Relaxed surfaces of ZrN (Fm-3m)

Miller indices refer to the conventional cell with roughly a = 4.6 Å. A slab's termination, or an adsorbate's site, needn't be the most stable one. Unless it was free, the lattice is the bulk crystal's, which may come from another functional.

A (111) slab with Zr4 beyond the crystal's formula (N8Zr12), relaxed in r2SCAN:
20
Lattice="3.2428 0 0 0 5.6167 0 0 0 28.2387" pbc="T T F"
Zr 0 0.106 7.541
Zr 1.621 2.746 7.535
N 1.621 0.944 8.833
Zr 0 1.83 10.157
Zr 1.621 4.705 10.161
N 0 0.001 11.498
N 1.621 2.808 11.502
Zr 1.621 0.946 12.768
Zr 0 3.744 12.771
N 0 1.872 14.119
N 1.621 4.681 14.119
Zr 0 0 15.467
Zr 1.621 2.799 15.471
N 1.621 0.937 16.737
N 0 3.744 16.741
Zr 0 1.914 18.082
Zr 1.621 4.656 18.078
N 1.621 2.801 19.406
Zr 1.621 0.999 20.704
Zr 0 3.638 20.697

A (111) slab with Zr6 beyond the crystal's formula (N8Zr14), relaxed in r2SCAN:
22
Lattice="3.2428 0 0 0 5.6167 0 0 0 30.8864" pbc="T T F"
Zr 0 0.006 7.546
Zr 1.621 2.793 7.569
Zr 0 1.871 10.15
Zr 1.621 4.681 10.137
N 1.621 2.808 11.516
N 0 5.616 11.513
Zr 1.621 0.935 12.773
Zr 0 3.745 12.768
N 0 1.873 14.115
N 1.621 4.68 14.117
Zr 0 0 15.443
Zr 1.621 2.808 15.443
N 1.621 0.937 16.769
N 0 3.744 16.771
Zr 0 1.872 18.118
Zr 1.621 4.682 18.113
N 0 0.001 19.373
N 1.621 2.808 19.371
Zr 1.621 0.936 20.749
Zr 0 3.746 20.737
Zr 1.621 2.824 23.318
Zr 0 5.611 23.34
